Relaxed point defects in Zr2ON2 (Ibca)

Each is one defect in a periodic cell, named by the atoms that it adds and removes. Nearby atoms may have rearranged, and its site needn't be the most stable one. Unless it was free, the lattice is the bulk crystal's, which may come from another functional.

One interstitial N atom (N33O16Zr32, charge -2, atomic moments summing to 0.8 μB), loosely relaxed in r2SCAN:
81
Lattice="0 -10.099 0 0 0 10.1575 -10.1608 0 0" pbc="T T T"
Zr -2.559 -4.81 0.008
Zr -7.574 -0.28 0.035
Zr -5.084 -7.572 0.392
Zr -10.152 -2.539 0.402
N -3.576 -6.251 1.139
N -8.624 -3.871 1.131
N -1.521 -1.214 1.106
N -6.602 -8.926 1.177
O -9.159 -6.625 1.239
O -4.008 -3.459 1.216
O -6.183 -1.712 1.187
O -1.056 -8.554 1.258
N -3.831 -9.036 1.352
N -6.36 -6.126 1.485
N -1.242 -3.984 1.498
N -8.91 -1.092 1.512
Zr -7.66 -7.566 2.516
Zr -9.873 -5.049 2.545
Zr -4.8 -5.022 2.5
Zr -2.518 -2.558 2.518
Zr -7.598 -2.486 2.516
Zr -0.31 -0.003 2.515
Zr -5.259 -9.921 2.713
Zr -2.713 -7.712 2.693
N -8.931 -9.002 3.528
N -6.343 -3.93 3.547
N -3.825 -1.216 3.481
N -1.292 -6.179 3.577
O -4.126 -6.411 3.844
O -9.142 -3.443 3.819
O -1.068 -1.611 3.825
O -6.36 -8.342 3.9
N -8.653 -6.209 3.935
N -3.523 -3.84 3.943
N -6.603 -1.128 3.942
N -1.424 -8.971 3.978
N -3.991 -8.841 3.951
Zr -5.086 -2.533 4.628
Zr -0.005 -7.561 4.654
Zr -2.605 -0.24 5.022
Zr -7.631 -9.79 5.056
Zr -2.555 -5.314 5.063
Zr -7.622 -4.781 5.074
Zr -4.954 -7.696 5.471
Zr -0.011 -2.51 5.497
N -6.643 -6.219 6.2
N -1.536 -3.869 6.201
N -8.612 -1.177 6.202
O -9.093 -8.501 6.319
O -1.023 -6.633 6.346
O -6.128 -3.45 6.309
O -4.038 -1.606 6.298
N -3.414 -8.981 6.405
N -6.28 -9.021 6.596
N -3.818 -6.186 6.595
N -8.914 -3.951 6.599
N -1.237 -1.094 6.609
Zr -7.588 -7.571 7.587
Zr -5.399 -5.076 7.582
Zr -0.307 -5.049 7.617
Zr -7.613 -2.518 7.601
Zr -2.532 -2.521 7.595
Zr -9.828 -0.006 7.615
Zr -2.521 -7.566 7.653
Zr -4.736 -0.008 7.654
N -1.207 -8.999 8.637
N -8.909 -6.158 8.617
N -3.832 -3.983 8.616
N -6.319 -1.107 8.63
O -4.035 -8.476 8.906
O -6.122 -6.654 8.885
O -1.042 -3.444 8.894
O -9.103 -1.61 8.9
N -8.585 -8.926 9.035
N -6.629 -3.885 8.992
N -3.525 -1.202 9.012
N -1.507 -6.224 9.059
Zr -10.148 -7.589 9.748
Zr -5.089 -2.538 9.724
Zr -2.507 -9.834 10.142
Zr -7.638 -5.312 10.14

One interstitial Zr atom (N32O16Zr33, charge +4), loosely relaxed in r2SCAN:
81
Lattice="0 -10.099 0 0 0 10.1575 -10.1608 0 0" pbc="T T T"
Zr -5.126 -7.566 0.405
Zr -10.158 -2.557 0.384
N -6.676 -8.904 1.133
N -3.576 -6.222 1.087
N -8.631 -3.875 1.108
O -6.153 -1.617 1.234
N -1.643 -1.214 1.164
O -1.041 -8.576 1.251
O -9.109 -6.664 1.261
O -3.997 -3.481 1.276
N -3.905 -9.007 1.508
N -6.341 -6.137 1.519
N -1.21 -4.04 1.482
N -8.883 -1.137 1.46
Zr -2.442 -7.24 2.488
Zr -9.77 -5.052 2.538
Zr -4.823 -5.051 2.54
Zr -7.596 -2.597 2.52
Zr -10.115 0 2.529
Zr -5.642 -0.001 2.539
Zr -2.632 -0.004 2.541
Zr -7.597 -7.505 2.556
Zr -2.441 -2.863 2.588
N -8.887 -8.969 3.618
N -1.213 -6.062 3.595
N -6.341 -3.964 3.558
N -3.906 -1.098 3.573
O -6.158 -8.485 3.847
O -4 -6.619 3.801
O -9.11 -3.442 3.816
O -1.04 -1.521 3.822
N -1.65 -8.883 3.911
N -6.674 -1.199 3.948
N -8.634 -6.228 3.971
N -3.573 -3.878 3.99
Zr 0 -7.547 4.691
Zr -5.128 -2.536 4.674
Zr -7.606 -9.807 5.142
Zr -2.552 -5.312 5.141
Zr -7.621 -4.778 5.105
Zr -2.512 -0.299 5.379
Zr -5.072 -7.566 5.488
Zr -10.134 -2.522 5.491
N -6.603 -6.231 6.201
N -1.526 -3.862 6.202
N -8.603 -1.183 6.216
N -3.524 -8.906 6.264
O -9.094 -8.493 6.318
O -1.05 -6.633 6.326
O -6.128 -3.452 6.328
O -4.002 -1.579 6.301
N -6.308 -8.988 6.61
N -3.838 -6.14 6.607
N -8.909 -3.953 6.599
N -1.202 -1.128 6.688
Zr -7.615 -7.555 7.612
Zr -2.537 -7.505 7.611
Zr -5.404 -5.05 7.617
Zr -0.283 -5.049 7.615
Zr -2.537 -2.594 7.623
Zr -7.616 -2.546 7.621
Zr -9.78 -0.002 7.615
Zr -4.808 0 7.619
N -1.201 -8.974 8.54
N -8.909 -6.149 8.631
N -3.838 -3.96 8.632
N -6.309 -1.115 8.628
O -4.002 -8.522 8.934
O -6.129 -6.651 8.908
O -1.051 -3.467 8.908
O -9.095 -1.607 8.915
N -8.603 -8.918 9.019
N -1.527 -6.24 9.034
N -6.604 -3.871 9.031
N -3.524 -1.194 8.97
Zr -10.134 -7.575 9.742
Zr -5.07 -2.534 9.746
Zr -2.508 -9.802 9.857
Zr -7.621 -5.323 10.127
Zr -2.55 -4.791 10.091
Zr -7.606 -0.293 10.089

One interstitial Zr atom (N32O16Zr33, charge +3, atomic moments summing to 0.7 μB), loosely relaxed in r2SCAN:
81
Lattice="0 -10.099 0 0 0 10.1575 -10.1608 0 0" pbc="T T T"
Zr -5.113 -7.576 0.409
Zr -0.007 -2.555 0.387
N -6.676 -8.908 1.131
N -3.568 -6.226 1.088
N -8.621 -3.879 1.114
O -6.144 -1.616 1.234
N -1.605 -1.244 1.154
O -1.04 -8.591 1.257
O -9.111 -6.671 1.261
O -4 -3.484 1.27
N -3.91 -8.996 1.51
N -6.336 -6.135 1.522
N -1.209 -4.056 1.477
N -8.867 -1.135 1.457
Zr -2.444 -7.255 2.509
Zr -9.766 -5.053 2.538
Zr -4.817 -5.049 2.539
Zr -7.592 -2.597 2.518
Zr -10.104 -0.003 2.528
Zr -5.611 -0.001 2.539
Zr -2.603 -0.002 2.542
Zr -7.593 -7.506 2.557
Zr -2.439 -2.85 2.566
N -8.876 -8.969 3.618
N -1.212 -6.048 3.599
N -6.335 -3.963 3.559
N -3.913 -1.105 3.571
O -6.15 -8.484 3.845
O -4.003 -6.614 3.805
O -9.111 -3.433 3.816
O -1.044 -1.509 3.817
N -1.615 -8.854 3.928
N -6.677 -1.194 3.947
N -8.623 -6.224 3.965
N -3.565 -3.873 3.99
Zr -0.011 -7.551 4.684
Zr -5.115 -2.524 4.669
Zr -7.604 -9.81 5.142
Zr -2.553 -5.307 5.142
Zr -7.621 -4.776 5.104
Zr -2.523 -0.299 5.321
Zr -5.073 -7.57 5.49
Zr -10.142 -2.519 5.496
N -3.538 -8.903 6.243
N -6.611 -6.231 6.203
N -1.532 -3.861 6.209
N -8.608 -1.182 6.217
O -9.096 -8.495 6.322
O -1.052 -6.632 6.326
O -6.131 -3.452 6.326
O -4.011 -1.587 6.324
N -6.312 -8.989 6.613
N -3.843 -6.137 6.608
N -8.915 -3.95 6.598
N -1.213 -1.132 6.673
Zr -7.618 -7.561 7.613
Zr -2.541 -7.523 7.6
Zr -0.291 -5.051 7.616
Zr -5.411 -5.05 7.617
Zr -2.54 -2.577 7.632
Zr -7.619 -2.542 7.62
Zr -9.803 -0.002 7.616
Zr -4.793 -0.002 7.619
N -1.212 -8.971 8.558
N -8.915 -6.151 8.633
N -3.843 -3.963 8.63
N -6.312 -1.112 8.623
O -4.012 -8.514 8.913
O -6.135 -6.65 8.912
O -1.052 -3.471 8.907
O -9.099 -1.605 8.909
N -8.61 -8.92 9.019
N -1.534 -6.242 9.026
N -6.613 -3.871 9.03
N -3.536 -1.195 8.993
Zr -10.142 -7.579 9.738
Zr -5.072 -2.532 9.744
Zr -2.522 -9.798 9.917
Zr -7.62 -5.326 10.127
Zr -2.552 -4.795 10.091
Zr -7.602 -0.291 10.088

O in place of one N atom (N31O17Zr32, charge +1), loosely relaxed in r2SCAN:
80
Lattice="0 -10.099 0 0 0 10.1575 -10.1608 0 0" pbc="T T T"
Zr -5.045 -7.609 0.406
Zr -10.154 -2.538 0.413
N -6.615 -8.899 1.128
N -3.576 -6.226 1.128
N -8.607 -3.877 1.123
N -1.538 -1.183 1.125
O -1.042 -8.498 1.241
O -9.071 -6.655 1.243
O -4.03 -3.449 1.249
O -6.126 -1.589 1.245
N -3.829 -9.011 1.513
O -6.324 -6.151 1.503
N -1.242 -3.957 1.522
N -8.913 -1.102 1.524
Zr -2.535 -7.578 2.536
Zr -9.834 -5.052 2.531
Zr -7.62 -2.522 2.531
Zr -2.53 -2.517 2.529
Zr -5.393 -0.003 2.535
Zr -0.323 -0.011 2.526
Zr -7.664 -7.63 2.58
Zr -4.729 -5.01 2.579
N -8.91 -9.003 3.541
N -6.32 -3.981 3.523
N -1.241 -6.151 3.551
N -3.836 -1.101 3.553
O -6.129 -8.49 3.823
O -4.03 -6.645 3.826
O -9.104 -3.457 3.824
O -1.046 -1.6 3.826
N -1.538 -8.921 3.938
N -8.609 -6.24 3.939
N -3.535 -3.885 3.932
N -6.62 -1.185 3.949
Zr -5.082 -2.521 4.65
Zr -0.008 -7.575 4.66
Zr -7.614 -9.825 5.09
Zr -2.532 -5.338 5.086
Zr -7.616 -4.777 5.085
Zr -2.539 -0.277 5.078
Zr -5.075 -7.576 5.499
Zr 0 -2.528 5.501
N -3.535 -8.922 6.213
N -6.621 -6.233 6.214
N -1.544 -3.876 6.206
N -8.613 -1.18 6.208
O -9.106 -8.505 6.322
O -1.048 -6.651 6.325
O -6.131 -3.456 6.315
O -4.033 -1.606 6.318
N -6.322 -9.003 6.604
N -3.834 -6.149 6.605
N -8.916 -3.961 6.595
N -1.242 -1.096 6.593
Zr -7.619 -7.581 7.615
Zr -2.532 -7.575 7.614
Zr -5.397 -5.048 7.615
Zr -0.321 -5.04 7.616
Zr -7.624 -2.527 7.613
Zr -2.537 -2.525 7.613
Zr -9.846 -0.003 7.618
Zr -4.759 -0.011 7.614
N -1.244 -9.005 8.63
N -8.912 -6.131 8.638
N -3.838 -3.951 8.636
N -6.326 -1.097 8.629
O -4.038 -8.494 8.916
O -6.142 -6.642 8.936
O -1.05 -3.448 8.904
O -9.106 -1.596 8.909
N -8.616 -8.918 9.025
N -1.542 -6.231 9.03
N -6.622 -3.875 9.025
N -3.534 -1.177 9.017
Zr -10.159 -7.577 9.733
Zr -5.076 -2.516 9.731
Zr -2.532 -9.829 10.149
Zr -7.638 -5.323 10.116
Zr -2.543 -4.776 10.153
Zr -7.618 -0.275 10.151

O in place of one Zr atom (N32O17Zr31, charge +2), loosely relaxed in r2SCAN:
80
Lattice="0 -10.099 0 0 0 10.1575 -10.1608 0 0" pbc="T T T"
Zr -7.643 -5.349 0.041
Zr -7.609 -0.292 0.022
Zr -2.538 -9.779 0.101
Zr -2.538 -4.725 0.082
Zr -5.095 -7.591 0.398
Zr -10.133 -2.532 0.43
N -6.624 -8.926 1.123
N -3.469 -6.265 1.065
N -8.601 -3.841 1.137
N -1.555 -1.209 1.128
O -3.975 -3.505 1.232
O -9.015 -6.531 1.284
O -6.102 -1.611 1.258
O -1.151 -8.616 1.355
N -3.854 -9.016 1.508
N -6.266 -6.177 1.523
N -1.232 -3.952 1.545
N -8.919 -1.102 1.55
Zr -0.317 -10.074 2.53
Zr -7.686 -7.577 2.47
Zr -9.812 -5.082 2.523
Zr -4.773 -5.074 2.546
Zr -7.635 -2.518 2.546
Zr -2.475 -7.596 2.555
Zr -2.516 -2.525 2.558
Zr -5.401 -0.013 2.551
N -8.924 -8.987 3.56
N -1.241 -6.142 3.577
N -6.296 -3.974 3.551
N -3.833 -1.096 3.555
O -6.146 -8.514 3.809
O -4.03 -6.629 3.808
O -9.082 -3.431 3.864
O -1.061 -1.597 3.871
N -1.536 -8.918 4.02
N -8.609 -6.232 3.974
N -3.535 -3.856 3.952
N -6.617 -1.191 3.96
Zr -10.143 -7.568 4.68
Zr -5.075 -2.524 4.673
Zr -2.532 -5.293 5.046
Zr -7.605 -9.812 5.055
Zr -7.599 -4.773 5.061
Zr -2.529 -0.295 5.073
Zr -5.162 -7.565 5.427
Zr -10.157 -2.495 5.504
N -3.584 -8.93 6.155
N -6.58 -6.207 6.18
N -1.531 -3.819 6.19
N -8.602 -1.169 6.245
O -9.107 -8.489 6.317
O -6.141 -3.44 6.337
O -4.004 -1.613 6.344
O -1.061 -6.638 6.393
N -6.314 -9.005 6.563
N -3.843 -6.117 6.582
N -8.923 -3.964 6.62
N -1.231 -1.026 6.702
Zr -2.713 -7.603 7.402
Zr -9.728 -10.082 7.611
Zr -7.635 -7.593 7.641
Zr -5.411 -5.049 7.629
Zr -0.267 -5.014 7.572
Zr -2.529 -2.515 7.649
Zr -4.782 -0.019 7.616
Zr -7.584 -2.53 7.668
N -8.773 -5.97 8.47
N -3.816 -3.961 8.649
N -6.307 -1.108 8.631
N -1.191 -8.707 8.709
N -8.442 -9.009 8.901
O -4.003 -8.523 8.869
O -6.1 -6.654 8.908
O -1.045 -3.562 8.921
O -9.103 -1.629 8.927
N -1.48 -6.474 9.132
N -6.604 -3.875 9.05
N -3.519 -1.167 9.051
O -0.725 -7.541 9.311
Zr -5.054 -2.524 9.752

O in place of one Zr atom (N32O17Zr31, charge -2), loosely relaxed in r2SCAN:
80
Lattice="0 -10.099 0 0 0 10.1575 -10.1608 0 0" pbc="T T T"
Zr -2.54 -9.792 0.002
Zr -7.627 -5.346 0.014
Zr -2.545 -4.753 0.001
Zr -5.09 -7.553 0.406
Zr -10.103 -2.469 0.471
N -6.886 -8.835 0.975
N -3.545 -6.251 1.117
N -8.611 -3.9 1.129
N -1.585 -1.147 1.136
O -3.998 -3.493 1.24
O -1.094 -8.478 1.266
O -9.133 -6.652 1.265
O -6.031 -1.67 1.288
N -3.917 -9.006 1.499
N -6.318 -6.136 1.545
N -1.239 -3.941 1.533
N -9.059 -1.263 1.789
Zr -4.769 -5.041 2.532
Zr -7.608 -2.507 2.468
Zr -2.558 -2.527 2.516
Zr -5.434 -0.088 2.482
Zr -0.322 -0.033 2.544
Zr -7.648 -7.592 2.562
Zr -2.558 -7.589 2.56
Zr -9.852 -5.038 2.561
N -3.874 -1.084 3.523
N -8.934 -9.001 3.621
N -1.262 -6.158 3.561
N -6.311 -3.986 3.582
O -6.128 -8.51 3.74
O -4.043 -6.643 3.834
O -9.115 -3.494 3.84
N -8.639 -6.245 3.943
O -1.103 -1.613 3.863
N -1.566 -8.914 3.967
N -3.53 -3.861 3.957
N -6.627 -1.191 3.958
Zr -10.158 -7.593 4.687
Zr -5.104 -2.54 4.668
Zr -7.632 -9.854 5.094
Zr -2.546 -5.317 5.08
Zr -7.62 -4.785 5.086
Zr -2.539 -0.3 5.081
Zr -5.081 -7.584 5.486
Zr -10.147 -2.541 5.496
N -3.521 -8.918 6.185
N -6.642 -6.271 6.226
N -1.547 -3.872 6.215
N -8.628 -1.196 6.21
O -1.042 -6.645 6.338
O -6.13 -3.527 6.308
O -3.964 -1.625 6.288
O -9.094 -8.51 6.412
N -6.307 -9.006 6.576
N -3.84 -6.159 6.597
N -8.932 -3.998 6.571
N -1.219 -1.089 6.626
Zr -2.523 -7.584 7.615
Zr -0.307 -5.054 7.634
Zr -5.399 -5.035 7.609
Zr -2.518 -2.533 7.64
Zr -4.738 -0.042 7.612
Zr -7.539 -7.649 7.668
Zr -7.649 -2.537 7.695
Zr -9.809 -0.082 7.697
N -6.148 -1.322 8.29
N -1.172 -8.994 8.642
N -8.919 -6.16 8.647
N -3.851 -3.945 8.629
O -3.997 -8.47 8.9
O -6.112 -6.627 8.918
O -1.087 -3.499 8.924
O -9.217 -1.715 8.852
N -1.558 -6.245 9.037
N -6.646 -3.906 9.044
N -3.496 -1.15 9.026
N -8.543 -8.938 9.219
Zr -5.147 -2.472 9.676
O -7.195 -9.271 9.785
Zr -10.157 -7.543 9.784

O in place of one Zr atom (N32O17Zr31, charge -4), loosely relaxed in r2SCAN:
80
Lattice="0 -10.099 0 0 0 10.1575 -10.1608 0 0" pbc="T T T"
Zr -2.551 -9.826 0.041
Zr -2.553 -4.783 0.039
Zr -7.613 -0.284 0.004
Zr -0.031 -2.517 0.429
Zr -5.168 -7.564 0.474
N -6.458 -9.071 0.939
O -9.3 -6.471 1.114
N -8.665 -3.826 1.098
N -1.582 -1.195 1.144
N -3.499 -6.226 1.166
N -6.313 -5.891 1.249
O -4.019 -3.445 1.234
O -6.17 -1.705 1.227
O -1.035 -8.528 1.257
N -1.262 -3.95 1.539
N -8.939 -1.093 1.517
N -3.8 -9.029 1.557
O -6.045 -6.729 2.361
Zr -5.433 -10.057 2.514
Zr -9.835 -5.13 2.55
Zr -7.636 -2.547 2.523
Zr -2.56 -2.537 2.536
Zr -0.29 -10.087 2.589
Zr -2.548 -7.599 2.558
Zr -4.764 -5.101 2.6
N -1.282 -6.157 3.538
N -6.34 -3.981 3.546
N -3.868 -1.135 3.552
N -9.018 -9.151 3.716
O -9.114 -3.394 3.832
O -1.088 -1.617 3.85
O -3.948 -6.687 3.921
N -6.668 -1.248 3.933
N -1.618 -8.944 3.955
O -5.92 -8.77 3.998
N -3.547 -3.899 3.96
N -8.802 -6.14 4.089
Zr -10.113 -7.605 4.645
Zr -5.12 -2.54 4.639
Zr -7.599 -9.809 5.01
Zr -7.674 -4.814 5.05
Zr -2.546 -5.374 5.068
Zr -2.587 -0.291 5.066
Zr -5.105 -7.623 5.512
Zr -10.154 -2.506 5.503
N -6.63 -6.246 6.188
N -1.568 -3.87 6.203
N -8.617 -1.175 6.221
N -3.547 -8.951 6.263
O -1.087 -6.677 6.321
O -6.139 -3.451 6.323
O -4.062 -1.618 6.337
O -9.132 -8.5 6.366
N -3.842 -6.159 6.636
N -8.95 -3.947 6.611
N -1.267 -1.101 6.606
N -6.33 -9.007 6.683
Zr -7.627 -7.599 7.609
Zr -2.566 -7.585 7.645
Zr -5.431 -5.079 7.608
Zr -0.364 -5.067 7.579
Zr -7.639 -2.528 7.594
Zr -2.568 -2.535 7.617
Zr -9.854 -0.004 7.618
Zr -4.778 -10.091 7.679
N -8.971 -6.172 8.548
N -1.272 -9.023 8.639
N -3.861 -3.974 8.633
N -6.335 -1.143 8.614
O -6.156 -6.66 8.856
O -1.074 -3.45 8.904
O -9.153 -1.621 8.89
N -8.644 -8.93 9.028
O -4.046 -8.484 8.957
N -1.567 -6.227 9.017
N -6.667 -3.886 8.985
N -3.553 -1.196 9.046
Zr -0.003 -7.57 9.741
Zr -5.118 -2.57 9.731
Zr -7.772 -5.303 10.104

O in place of one Zr atom (N32O17Zr31, charge -6), loosely relaxed in r2SCAN:
80
Lattice="0 -10.099 0 0 0 10.1575 -10.1608 0 0" pbc="T T T"
Zr -7.606 -5.362 0.024
Zr -5.117 -7.566 0.378
Zr -10.149 -2.497 0.401
N -6.428 -9.028 0.943
O -9.299 -6.475 1.101
N -3.41 -6.234 1.082
N -8.591 -3.822 1.087
N -1.542 -1.179 1.123
O -0.994 -8.515 1.235
O -3.985 -3.451 1.194
O -6.125 -1.692 1.208
N -6.179 -6.035 1.32
N -3.77 -9.002 1.514
N -1.223 -3.938 1.483
N -8.895 -1.067 1.496
Zr -9.82 -5.074 2.423
Zr -5.404 -10.048 2.48
Zr -2.489 -7.586 2.511
Zr -4.766 -5.087 2.459
Zr -7.582 -2.566 2.524
Zr -2.53 -2.538 2.511
Zr -0.245 -10.053 2.573
N -1.187 -6.143 3.523
N -6.297 -3.984 3.482
N -3.832 -1.134 3.504
N -8.951 -9.086 3.656
O -8.567 -6.134 3.659
O -3.999 -6.659 3.785
O -9.091 -3.456 3.838
O -1.038 -1.62 3.809
N -1.585 -8.945 3.918
O -5.916 -8.708 3.894
N -3.497 -3.887 3.916
N -6.617 -1.241 3.906
Zr -9.972 -7.498 4.605
Zr -5.096 -2.581 4.594
Zr -7.586 -9.826 4.998
Zr -2.532 -5.38 5.047
Zr -2.547 -0.293 5.019
Zr -7.758 -4.918 5.132
Zr -5.063 -7.641 5.451
Zr -10.121 -2.508 5.492
N -9.012 -6.324 6.072
N -6.435 -6.204 6.092
N -3.541 -8.981 6.202
O -1.273 -6.882 6.161
N -1.507 -3.945 6.174
N -8.568 -1.217 6.177
O -9.177 -8.765 6.293
O -6.159 -3.477 6.27
O -4.063 -1.642 6.299
N -6.339 -8.974 6.588
N -3.803 -6.159 6.603
N -8.918 -3.827 6.649
N -1.25 -1.133 6.561
Zr -0.107 -5.31 7.322
Zr -7.782 -7.445 7.366
Zr -2.55 -7.595 7.589
Zr -5.391 -5.091 7.581
Zr -2.507 -2.588 7.589
Zr -7.595 -2.515 7.582
Zr -9.845 -0.038 7.616
Zr -4.778 -0.007 7.603
N -1.262 -9.048 8.632
N -3.82 -3.991 8.594
N -6.307 -1.105 8.606
N -8.873 -6.157 8.693
O -6.126 -6.642 8.8
O -4.046 -8.526 8.881
N -1.485 -6.225 8.898
O -1.121 -3.295 8.95
O -9.086 -1.62 8.887
N -8.635 -8.917 8.976
N -6.605 -3.875 8.983
N -3.535 -1.2 8.995
Zr -10.118 -7.572 9.72
Zr -5.089 -2.561 9.702
Zr -2.456 -4.788 10.073
Zr -7.594 -0.228 10.129
Zr -2.533 -9.849 10.151

O in place of one Zr atom (N32O17Zr31, charge +1, atomic moments summing to 0.7 μB), loosely relaxed in r2SCAN:
80
Lattice="0 -10.099 0 0 0 10.1575 -10.1608 0 0" pbc="T T T"
Zr -2.534 -9.789 0.098
Zr -7.622 -5.339 0.063
Zr -2.542 -4.718 0.076
Zr -5.093 -7.594 0.405
Zr -10.134 -2.528 0.43
N -6.612 -8.928 1.131
N -3.469 -6.259 1.073
N -8.595 -3.84 1.145
N -1.551 -1.207 1.129
O -3.972 -3.501 1.232
O -9.01 -6.529 1.28
O -6.097 -1.62 1.26
O -1.144 -8.607 1.353
N -3.844 -9.015 1.508
N -6.267 -6.169 1.527
N -1.228 -3.949 1.543
N -8.921 -1.099 1.541
Zr -0.319 -10.071 2.533
Zr -7.682 -7.58 2.471
Zr -9.809 -5.075 2.527
Zr -4.761 -5.07 2.549
Zr -7.631 -2.513 2.545
Zr -5.404 -0.015 2.543
Zr -2.474 -7.598 2.559
Zr -2.513 -2.519 2.561
N -6.298 -3.971 3.546
N -8.925 -8.99 3.563
N -1.236 -6.145 3.58
N -3.831 -1.098 3.556
O -6.144 -8.515 3.81
O -4.034 -6.633 3.809
N -3.533 -3.86 3.947
O -9.083 -3.425 3.863
O -1.058 -1.597 3.869
N -1.537 -8.914 4.016
N -8.611 -6.228 3.97
N -6.616 -1.186 3.96
Zr -10.138 -7.572 4.688
Zr -5.072 -2.527 4.665
Zr -2.535 -5.294 5.044
Zr -7.606 -9.808 5.057
Zr -7.603 -4.779 5.064
Zr -2.523 -0.299 5.077
Zr -5.171 -7.556 5.432
Zr -10.155 -2.482 5.508
N -3.59 -8.934 6.148
N -6.59 -6.21 6.189
N -1.536 -3.821 6.189
N -8.594 -1.168 6.248
O -9.1 -8.49 6.325
O -6.143 -3.441 6.333
O -4.01 -1.616 6.337
O -1.062 -6.639 6.393
N -6.312 -9.009 6.563
N -3.845 -6.119 6.58
N -8.935 -3.97 6.62
N -1.233 -1.028 6.684
Zr -2.717 -7.608 7.398
Zr -0.287 -4.993 7.549
Zr -9.732 -10.078 7.62
Zr -5.423 -5.048 7.637
Zr -2.536 -2.505 7.647
Zr -4.776 -0.026 7.622
Zr -7.616 -7.637 7.659
Zr -7.587 -2.534 7.664
N -8.794 -5.971 8.497
N -3.811 -3.97 8.647
N -6.3 -1.123 8.624
N -1.194 -8.711 8.702
N -8.443 -9.013 8.905
O -4.012 -8.515 8.868
O -6.103 -6.652 8.917
O -1.047 -3.556 8.919
O -9.104 -1.637 8.924
N -6.603 -3.874 9.048
N -3.513 -1.165 9.042
N -1.495 -6.474 9.127
O -0.736 -7.538 9.309
Zr -5.054 -2.527 9.746
Zr -7.615 -0.282 10.155

O in place of one Zr atom (N32O17Zr31, charge -1, atomic moments summing to 0.8 μB), loosely relaxed in r2SCAN:
80
Lattice="0 -10.099 0 0 0 10.1575 -10.1608 0 0" pbc="T T T"
Zr -2.535 -9.809 0.002
Zr -7.623 -5.379 0.006
Zr -2.542 -4.735 -0.001
Zr -5.024 -7.527 0.402
Zr -10.09 -2.47 0.465
N -6.94 -8.849 0.96
N -3.532 -6.247 1.115
N -8.601 -3.907 1.12
N -1.578 -1.155 1.141
O -3.997 -3.5 1.241
O -1.091 -8.481 1.273
O -9.142 -6.638 1.277
O -6.019 -1.657 1.297
N -3.916 -8.998 1.495
N -6.314 -6.191 1.535
N -1.235 -3.937 1.531
N -9.05 -1.25 1.775
Zr -4.771 -5.041 2.54
Zr -7.607 -2.508 2.453
Zr -2.55 -2.535 2.516
Zr -5.4 -0.1 2.511
Zr -0.318 -0.037 2.547
Zr -7.673 -7.557 2.611
Zr -2.549 -7.593 2.573
Zr -9.855 -5.026 2.553
N -3.868 -1.085 3.53
N -8.928 -8.995 3.616
N -1.261 -6.158 3.563
N -6.31 -3.989 3.566
O -6.13 -8.516 3.741
O -4.039 -6.645 3.832
O -9.103 -3.487 3.842
O -1.102 -1.617 3.862
N -1.565 -8.918 3.971
N -8.644 -6.236 3.956
N -3.535 -3.868 3.952
N -6.62 -1.2 3.959
Zr -0.015 -7.595 4.686
Zr -5.101 -2.548 4.674
Zr -7.624 -9.865 5.087
Zr -2.547 -5.319 5.082
Zr -7.625 -4.758 5.076
Zr -2.537 -0.303 5.082
Zr -5.067 -7.599 5.481
Zr -10.145 -2.546 5.492
N -3.519 -8.922 6.186
N -6.635 -6.256 6.203
N -1.547 -3.873 6.214
N -8.625 -1.201 6.206
O -1.049 -6.645 6.337
O -6.132 -3.524 6.309
O -3.967 -1.625 6.291
O -9.111 -8.511 6.409
N -6.316 -8.996 6.576
N -3.837 -6.17 6.601
N -8.935 -4.001 6.579
N -1.217 -1.085 6.626
Zr -7.568 -7.564 7.554
Zr -2.526 -7.589 7.606
Zr -5.393 -5.038 7.618
Zr -0.315 -5.048 7.625
Zr -2.525 -2.535 7.639
Zr -4.747 -0.045 7.61
Zr -7.642 -2.534 7.699
Zr -9.824 -0.098 7.669
N -6.16 -1.308 8.32
N -8.927 -6.192 8.641
N -3.852 -3.943 8.626
N -1.154 -8.994 8.663
O -9.217 -1.693 8.849
O -3.995 -8.48 8.898
O -6.123 -6.659 8.902
O -1.086 -3.499 8.923
N -1.564 -6.24 9.04
N -6.644 -3.919 9.043
N -3.5 -1.156 9.021
N -8.487 -8.92 9.256
Zr -5.15 -2.475 9.686
O -7.253 -9.272 9.848
Zr -0.041 -7.522 9.799
